Relaxed structures from a DFT study of a regular O atom near the interface of amorphous HfO2 on amorphous In2O3

They can include metastable forms and reference structures, such as a clean host or a free molecule. Learned potentials proposed many of the starting structures, and made any amorphous part.

A reaction's end (HHf40In52O158, charge +1), relaxed in HSE06:
251
Lattice="11 0 0 0 11 0 0 0 26.2338" pbc="T T T"
O 10.851 9.494 0.028
O 9.49 7.149 0.296
Hf 7.699 8.116 0.258
O 5.773 9.479 0.283
O 0.006 4.538 0.439
Hf 5.499 5.561 0.362
O 3.804 6.505 0.527
O 1.03 0.857 0.573
In 9.826 0.243 0.651
O 7.737 0.861 0.742
In 1.752 5.709 0.696
O 2.717 3.69 0.997
O 2.726 9.738 1.103
In 5.726 0.367 1.409
In 0.772 2.887 1.422
In 4.213 8.345 1.413
O 3.777 1.301 1.615
O 6.454 7.147 1.616
O 8.626 9.328 1.702
O 9.891 1.981 1.911
In 10.702 8.354 1.938
In 7.938 2.885 2.019
O 5.549 4.646 2.116
O 1.494 7.3 2.112
In 2.104 0.175 2.473
O 6.118 2.056 2.613
In 4.199 3.096 2.713
O 1.029 4.802 2.895
O 8.31 4.782 2.854
O 0.196 10.192 3.082
O 5.642 10.248 3.249
O 1.351 1.979 3.29
In 6.599 5.911 3.43
O 4.172 7.63 3.384
In 7.466 9.248 3.382
In 10.152 5.329 3.607
In 2.34 6.5 3.827
O 10.057 7.436 3.756
In 10.266 1.485 3.947
O 8.239 2.101 4.111
O 3.493 4.536 4.178
O 7.206 7.577 4.45
O 2.653 10.605 4.52
In 6.343 1.011 4.574
O 4.372 2.041 4.654
In 1.587 3.637 4.659
O 10.451 3.457 4.769
In 4.192 9.095 4.886
O 7.896 10.512 4.946
In 0.777 9.628 5.056
O 2.216 8.086 5.324
O 6.435 5.013 5.4
In 8.309 3.578 5.615
O 1.295 5.609 5.578
In 8.973 7.512 5.641
O 10.685 0.495 5.698
O 9.229 5.484 5.654
In 4.798 3.755 5.818
In 3.204 0.908 6.144
O 5.063 10.706 6.171
O 6.689 2.393 6.256
O 1.816 2.554 6.418
O 10.341 8.916 6.455
O 4.623 7.943 6.644
In 8.98 10.557 6.679
In 10.775 4.96 6.999
In 2.626 6.755 7.011
In 6.02 6.361 7.148
O 4.186 5.238 7.219
O 7.594 7.858 7.163
O 9.646 3.136 7.443
In 0.337 1.589 7.539
O 4.207 2.378 7.461
O 1.882 10.923 7.622
In 5.987 1.385 7.902
In 5.701 9.358 7.89
O 1.569 5.027 8.141
O 7.39 10.768 8.072
O 10.068 6.438 8.298
O 10.119 0.115 8.396
In 2.966 3.626 8.556
O 7.28 5.144 8.604
O 1.661 7.703 8.564
In 0.386 9.307 8.595
O 4.701 10.973 9.016
In 8.274 7.178 9.068
O 5.96 7.674 9.099
O 1.512 2.175 9.367
In 8.714 3.509 9.366
In 2.668 0.363 9.616
O 6.617 2.373 9.627
In 0.68 6.075 9.699
O 9.576 8.866 9.682
O 10.455 4.37 10.015
In 8.618 10.798 10.001
O 4.057 4.214 10.166
In 6.046 4.47 10.177
O 1.386 9.977 10.438
O 9.324 1.805 10.629
O 6.684 10.003 10.827
In 5.594 0.802 10.886
In 0.37 2.893 11.1
O 7.942 7.303 11.159
In 5.688 7.997 11.155
O 3.623 1.13 11.344
O 7.831 4.245 11.317
O 3.588 7.428 11.26
O 0.474 7.156 11.435
O 1.68 4.734 11.548
O 5.747 5.895 11.711
In 9.705 8.264 11.797
In 3.666 5.413 11.946
In 2.011 8.59 11.85
O 9.048 10.27 12.062
In 8.29 2.571 12.436
O 6.761 1.158 12.509
O 0.979 1.59 12.733
In 7.68 5.873 12.708
O 10.249 3.671 12.878
In 0.234 5.504 12.936
In 3.064 2.211 13.048
O 4.444 3.696 13.107
O 5.831 8.676 13.174
In 7.212 10.232 13.224
O 0.209 9.05 13.29
In 10.513 10.995 13.308
O 9.515 6.782 13.377
O 3.113 9.072 13.545
O 9.289 1.55 14.012
O 7.2 3.438 14.179
O 1.611 3.926 14.24
O 3.989 6.08 14.156
O 6.745 5.984 14.547
O 3.656 0.997 14.614
Hf 0.14 2.651 14.595
O 0.791 6.432 14.727
Hf 4.519 8.085 14.698
O 8.731 9.258 14.684
Hf 5.415 4.309 14.782
In 2.253 10.416 14.827
O 0.523 0.539 15.129
Hf 10.448 8.019 15.108
O 6.906 0.328 15.16
Hf 2.441 5.498 15.511
Hf 7.954 2.178 15.611
O 9.694 3.613 15.65
O 1.197 8.832 15.733
O 6.167 8.389 15.825
O 3.614 3.858 15.934
O 3.858 9.743 16.087
Hf 4.937 0.605 16.2
O 5.914 2.577 16.271
O 9.241 6.513 16.258
O 3.342 7.183 16.32
Hf 7.164 6.814 16.413
Hf 8.083 10.04 16.485
O 9.155 0.793 16.595
O 0.907 2.439 16.608
O 5.729 5.34 16.677
O 10.032 9.312 16.907
Hf 9.407 4.723 17.272
Hf 0.111 0.755 17.382
O 1.757 5.054 17.369
Hf 2.288 8.521 17.379
O 8.056 3.217 17.463
O 6.25 10.682 17.484
O 3.678 1.157 17.642
Hf 2.589 3.121 17.636
O 7.799 8.338 17.776
O 1.53 10.402 17.897
Hf 6.252 3.961 17.967
O 0.679 7.476 18.143
O 7.654 5.598 18.233
O 4.411 3.449 18.561
O 10.618 4.437 18.78
Hf 9.925 8.582 18.814
O 8.486 10.334 18.823
O 10.109 1.523 19.041
O 1.517 1.66 18.955
Hf 6.573 9.65 19.131
O 3.187 9.006 19.225
Hf 2.931 0.137 19.375
Hf 1.212 5.811 19.356
O 5.845 7.826 19.498
O 2.131 3.878 19.627
O 3.155 6.241 19.604
O 9.058 7.158 19.919
O 4.97 10.712 19.926
Hf 0.257 2.913 20.11
O 6.204 4.402 20.061
Hf 7.165 6.352 20.206
O 10.502 9.869 20.253
Hf 8.977 0.537 20.404
O 7.22 1.734 20.543
Hf 4.12 3.662 20.521
Hf 4.021 7.632 20.547
O 0.499 7.407 20.654
O 3.688 1.701 20.808
O 7.192 10.223 21.067
O 0.272 4.891 21.172
O 1.937 10.73 21.228
O 9.56 2.474 21.32
O 8.421 5.122 21.337
Hf 5.629 0.761 21.533
O 5.481 6.472 21.553
Hf 7.531 3.391 21.718
Hf 0.851 9.072 21.744
Hf 9.905 6.522 21.853
O 1.066 2.444 21.994
O 3.164 4.667 21.965
O 7.779 7.587 22.017
O 5.433 2.894 22.13
O 2.784 8.048 22.076
O 9.343 0.1 22.366
O 10.005 8.506 22.653
Hf 2.482 1.064 22.812
O 4.268 10.953 22.752
Hf 8.053 9.559 22.885
Hf 1.288 4.439 22.992
O 0.666 6.448 23.174
Hf 10.236 1.763 23.28
O 6.559 4.752 23.368
Hf 6.412 6.906 23.379
O 6.795 0.29 23.541
O 8.176 2.718 23.468
Hf 4.343 4.413 23.633
O 6.094 8.858 23.595
O 0.831 0.58 23.829
O 3.005 2.811 23.826
O 9.262 6.248 23.934
O 1.125 9.007 23.856
O 10.742 3.629 23.999
O 4.519 6.442 23.971
Hf 2.573 7.3 24.051
H 6.991 4.422 24.165
O 2.499 5.2 24.457
Hf 4.991 10.316 24.573
Hf 10.442 7.861 24.713
O 8.52 8.963 24.8
O 3.146 0.461 24.882
O 3.472 8.937 24.933
O 9.383 1.079 25.01
Hf 7.458 1.704 25.089
In 9.471 4.739 25.363
O 6.833 6.57 25.394
O 4.983 3.93 25.503
Hf 1.741 10.155 25.544
O 5.493 1.136 25.598
O 1.207 7.266 25.617
In 3.576 2.264 25.9
O 7.873 3.569 26.092

A reaction's end (HHf40In52O158, charge +1), relaxed in HSE06:
251
Lattice="11 0 0 0 11 0 0 0 26.2338" pbc="T T T"
O 10.891 9.499 0.04
Hf 7.696 8.148 0.227
O 5.835 9.526 0.245
Hf 5.33 5.719 0.274
O 9.501 7.185 0.301
O 10.937 4.544 0.453
O 1.055 0.861 0.572
O 3.665 6.657 0.567
In 9.863 0.237 0.672
O 7.763 0.916 0.748
In 1.679 5.748 0.783
O 2.705 3.726 0.957
O 2.779 9.76 1.12
In 5.739 0.416 1.37
In 0.788 2.889 1.383
In 4.296 8.423 1.531
O 3.791 1.346 1.584
O 6.326 7.273 1.611
O 8.611 9.339 1.703
O 9.912 1.994 1.9
In 10.65 8.375 1.949
O 5.467 4.728 2.017
In 7.958 2.821 2.096
O 1.43 7.353 2.18
In 2.123 0.192 2.468
O 6.101 2.088 2.632
In 4.186 3.145 2.678
O 8.256 4.759 2.834
O 1.012 4.829 2.874
O 0.156 10.25 3.087
O 5.596 10.231 3.16
O 1.37 1.998 3.268
In 6.526 5.902 3.385
In 7.407 9.22 3.359
O 4.145 7.62 3.467
In 10.11 5.322 3.579
O 9.997 7.425 3.746
In 10.3 1.458 3.929
In 2.303 6.523 3.859
O 8.25 2.035 4.126
O 3.474 4.541 4.169
O 7.166 7.543 4.422
O 2.619 10.602 4.516
In 6.297 0.986 4.574
O 4.343 2.036 4.636
In 1.568 3.646 4.647
O 10.432 3.451 4.714
O 7.816 10.466 4.948
In 4.133 9.082 4.952
In 0.741 9.637 5.06
O 6.412 4.997 5.372
O 2.171 8.098 5.374
In 8.302 3.555 5.604
O 9.215 5.465 5.647
O 1.279 5.603 5.582
In 8.928 7.496 5.621
O 10.657 0.492 5.705
In 4.779 3.745 5.802
In 3.174 0.915 6.133
O 6.67 2.377 6.241
O 5.027 10.693 6.153
O 1.783 2.552 6.403
O 10.295 8.906 6.438
O 4.591 7.931 6.695
In 8.946 10.55 6.661
In 10.756 4.966 7.007
In 2.61 6.745 7.04
In 6.006 6.338 7.141
O 4.173 5.223 7.214
O 7.565 7.835 7.154
O 9.633 3.13 7.426
In 0.318 1.582 7.544
O 4.186 2.37 7.452
O 1.862 10.919 7.616
In 5.969 1.383 7.899
In 5.693 9.344 7.915
O 1.56 5.026 8.142
O 7.365 10.762 8.059
O 10.054 6.433 8.31
O 10.094 0.103 8.386
In 2.956 3.622 8.56
O 7.268 5.129 8.598
O 1.639 7.698 8.583
In 0.363 9.3 8.598
O 4.687 10.966 9.007
In 8.255 7.171 9.072
O 5.966 7.658 9.115
O 1.504 2.169 9.363
In 8.702 3.495 9.36
In 2.655 0.355 9.612
O 6.605 2.366 9.621
In 0.668 6.063 9.713
O 9.558 8.858 9.685
O 10.453 4.346 9.992
In 8.607 10.791 10.002
O 4.05 4.213 10.165
In 6.04 4.465 10.182
O 1.374 9.972 10.438
O 9.315 1.796 10.623
O 6.679 9.998 10.807
In 5.588 0.792 10.884
In 0.366 2.888 11.103
O 7.94 7.291 11.169
In 5.688 7.985 11.169
O 3.618 1.126 11.336
O 7.831 4.236 11.311
O 3.585 7.421 11.265
O 0.467 7.152 11.442
O 1.671 4.736 11.539
O 5.745 5.884 11.721
In 9.698 8.258 11.806
In 2.007 8.586 11.855
In 3.662 5.406 11.953
O 9.046 10.265 12.065
In 8.289 2.563 12.435
O 6.76 1.15 12.501
O 0.981 1.589 12.731
In 7.685 5.858 12.716
O 10.247 3.669 12.875
In 0.236 5.5 12.948
In 3.067 2.202 13.049
O 4.444 3.69 13.109
O 5.835 8.679 13.176
In 7.216 10.232 13.233
O 0.212 9.045 13.291
In 10.514 10.988 13.315
O 9.517 6.775 13.385
O 3.116 9.07 13.546
O 9.295 1.551 14.011
O 7.207 3.436 14.172
O 1.61 3.929 14.237
O 3.993 6.075 14.159
O 3.67 0.988 14.609
Hf 0.142 2.648 14.6
O 6.753 5.976 14.555
O 0.799 6.428 14.734
Hf 4.522 8.083 14.705
O 8.746 9.26 14.683
Hf 5.42 4.302 14.788
In 2.261 10.411 14.836
O 0.531 0.537 15.126
Hf 10.46 8.016 15.116
O 6.921 0.332 15.153
Hf 2.449 5.494 15.516
Hf 7.962 2.187 15.615
O 9.7 3.615 15.658
O 1.212 8.821 15.736
O 6.173 8.38 15.825
O 3.62 3.849 15.929
O 3.873 9.739 16.087
Hf 4.951 0.603 16.198
O 5.925 2.58 16.268
O 9.251 6.511 16.267
O 3.351 7.179 16.323
Hf 7.172 6.811 16.421
Hf 8.106 10.049 16.481
O 9.167 0.803 16.592
O 0.919 2.436 16.607
O 5.735 5.334 16.683
O 10.052 9.322 16.905
Hf 9.416 4.723 17.29
Hf 0.118 0.755 17.39
O 1.781 5.049 17.378
Hf 2.299 8.515 17.39
O 8.061 3.219 17.471
O 6.276 10.683 17.472
O 3.682 1.149 17.628
Hf 2.605 3.109 17.635
O 7.821 8.346 17.764
O 1.54 10.398 17.888
Hf 6.264 3.971 17.986
O 7.662 5.6 18.245
O 0.695 7.473 18.157
O 4.431 3.423 18.556
O 10.642 4.428 18.785
Hf 9.942 8.591 18.816
O 8.51 10.336 18.832
O 10.117 1.523 19.042
O 1.527 1.652 18.954
Hf 6.598 9.635 19.111
O 3.186 9.004 19.236
Hf 2.938 0.125 19.368
Hf 1.245 5.804 19.363
O 5.854 7.814 19.46
O 2.162 3.866 19.633
O 3.181 6.237 19.622
O 9.084 7.153 19.905
O 4.989 10.712 19.875
Hf 0.276 2.903 20.12
O 6.169 4.439 20.084
Hf 7.166 6.364 20.227
O 10.533 9.856 20.264
Hf 8.987 0.552 20.428
Hf 4.125 3.649 20.517
O 7.254 1.757 20.607
Hf 4.043 7.633 20.575
O 0.539 7.388 20.679
O 3.698 1.672 20.79
O 7.198 10.208 21.058
O 0.322 4.88 21.174
O 1.976 10.704 21.239
O 9.644 2.43 21.346
O 8.456 5.099 21.311
Hf 5.638 0.748 21.478
O 5.495 6.59 21.59
Hf 7.474 3.449 21.83
Hf 9.933 6.504 21.832
Hf 0.881 9.057 21.762
O 1.138 2.438 22.007
O 3.245 4.684 21.983
O 7.827 7.552 21.994
O 5.415 2.824 22.125
O 2.804 7.998 22.128
O 9.359 0.073 22.381
O 10.034 8.488 22.657
O 4.328 10.916 22.736
Hf 2.547 1.046 22.812
Hf 8.069 9.494 22.861
Hf 1.36 4.432 22.993
O 6.517 4.724 23.235
O 0.631 6.397 23.226
Hf 10.303 1.731 23.262
Hf 6.566 6.745 23.422
O 6.853 0.207 23.547
O 8.239 2.67 23.494
Hf 4.481 4.379 23.621
O 6.175 8.765 23.654
O 0.888 0.545 23.816
O 3.091 2.791 23.828
O 9.172 6.278 23.904
O 1.151 8.976 23.882
O 10.797 3.606 23.998
Hf 2.619 7.265 24.111
O 4.657 6.385 24.182
O 2.562 5.191 24.443
Hf 5.034 10.243 24.558
Hf 10.463 7.878 24.719
O 8.57 8.994 24.81
O 3.189 0.441 24.876
O 3.5 8.923 24.937
O 9.454 1.034 25.018
Hf 7.512 1.531 24.984
In 9.528 4.764 25.253
O 5.087 3.935 25.549
O 6.924 6.504 25.485
Hf 1.784 10.152 25.544
O 5.53 1.127 25.553
O 1.199 7.236 25.627
H 7.057 3.945 25.782
In 3.618 2.278 25.873
O 7.902 3.551 26.06
